Relaxed point defects in SnBi2Se4 (R-3m)

Each is one defect in a periodic cell, named by the atoms that it adds and removes. Nearby atoms may have rearranged, and its site needn't be the most stable one. Unless it was free, the lattice is the bulk crystal's, which may come from another functional.

Sn in place of one Bi atom (Bi31Se64Sn17, charge -1), relaxed in r2SCAN+rVV10:
112
Lattice="8.3352 -4.8123 -13.233 0 9.6247 -13.233 8.3352 4.8123 13.233" pbc="T T T"
Se 8.328 4.803 -21.195
Se 8.341 2.411 -18.492
Se 6.26 6.019 -18.491
Se 10.425 6.019 -18.49
Bi 8.342 0.001 -16.938
Bi 6.254 3.604 -16.935
Bi 10.428 3.603 -16.936
Bi 4.177 7.214 -16.937
Bi 8.341 7.22 -16.935
Bi 12.505 7.212 -16.934
Se 8.33 -2.407 -14.998
Se 6.246 1.198 -15.005
Se 10.413 1.199 -15.004
Se 4.157 4.814 -15.004
Se 8.329 4.812 -14.992
Se 12.501 4.812 -15.004
Se 2.078 8.422 -14.997
Se 6.243 8.426 -15.004
Se 10.416 8.428 -15.004
Se 14.581 8.422 -14.996
Sn 6.246 -1.199 -13.226
Sn 4.182 2.411 -13.209
Sn 8.334 2.415 -13.214
Sn 12.489 2.411 -13.209
Sn 6.26 6.007 -13.215
Sn 10.403 6.006 -13.205
Sn 14.579 6.002 -13.226
Sn -0.001 9.621 -13.228
Sn 4.176 9.622 -13.226
Sn 8.336 9.605 -13.208
Sn 12.491 9.622 -13.226
Se 8.34 -0.006 -11.46
Se 6.225 3.587 -11.493
Se 10.45 3.59 -11.486
Se 4.172 7.213 -11.459
Se 8.342 7.245 -11.489
Se 12.506 7.212 -11.457
Bi 8.328 -2.402 -9.51
Bi 6.276 1.222 -9.496
Bi 10.382 1.222 -9.494
Bi 4.196 4.826 -9.495
Sn 8.328 4.809 -9.488
Bi 12.459 4.826 -9.493
Bi 2.081 8.415 -9.509
Bi 6.247 8.381 -9.493
Bi 10.407 8.383 -9.494
Bi 14.572 8.417 -9.508
Se 6.243 -1.216 -7.963
Se 10.411 -1.217 -7.961
Se 4.172 2.402 -7.958
Se 12.485 2.402 -7.957
Se 2.072 6.006 -7.962
Se 14.58 6.007 -7.964
Se 4.157 9.616 -7.961
Se 8.326 9.603 -7.955
Se 12.495 9.617 -7.962
Se 8.326 2.376 -7.945
Se 6.229 6.015 -7.944
Se 10.428 6.02 -7.944
Se 4.174 0.001 -5.262
Se 8.343 -0.004 -5.263
Se 12.51 0.001 -5.258
Se 2.09 3.612 -5.261
Se 6.253 3.61 -5.272
Se 10.429 3.609 -5.272
Se 14.595 3.613 -5.262
Se 4.166 7.227 -5.263
Se 8.339 7.227 -5.273
Se 12.517 7.228 -5.264
Se 6.257 10.834 -5.258
Se 10.427 10.835 -5.262
Bi 2.093 1.201 -3.711
Bi 6.263 1.205 -3.713
Bi 10.419 1.204 -3.709
Bi 14.59 1.201 -3.71
Bi 4.182 4.811 -3.712
Bi 8.342 4.809 -3.706
Bi 12.5 4.812 -3.712
Bi 6.259 8.41 -3.71
Bi 10.421 8.41 -3.713
Bi 8.341 12.025 -3.709
Se 4.16 2.405 -1.769
Se 8.329 2.418 -1.791
Se 12.499 2.406 -1.768
Se 6.256 6.009 -1.788
Se 10.401 6.01 -1.792
Se 8.328 9.627 -1.768
Sn 2.089 3.614 0.007
Sn 6.256 3.608 0.004
Sn 10.414 3.609 0.005
Sn 8.334 7.21 0.005
Sn 10.421 10.816 0.008
Se 2.089 1.196 1.771
Se 6.253 1.206 1.77
Se 10.425 1.208 1.769
Se 14.591 1.198 1.771
Se 4.18 4.799 1.771
Se 8.339 4.807 1.78
Se 12.499 4.8 1.768
Se 6.265 8.412 1.77
Se 10.415 8.414 1.77
Se 8.339 12.025 1.771
Bi 4.16 2.403 3.719
Bi 8.328 2.393 3.717
Bi 12.495 2.404 3.717
Bi 6.235 6.019 3.716
Bi 10.42 6.019 3.717
Bi 8.327 9.624 3.718
Se 6.243 3.599 5.27
Se 10.411 3.6 5.269
Se 8.326 7.209 5.269
Se 8.341 4.816 7.971
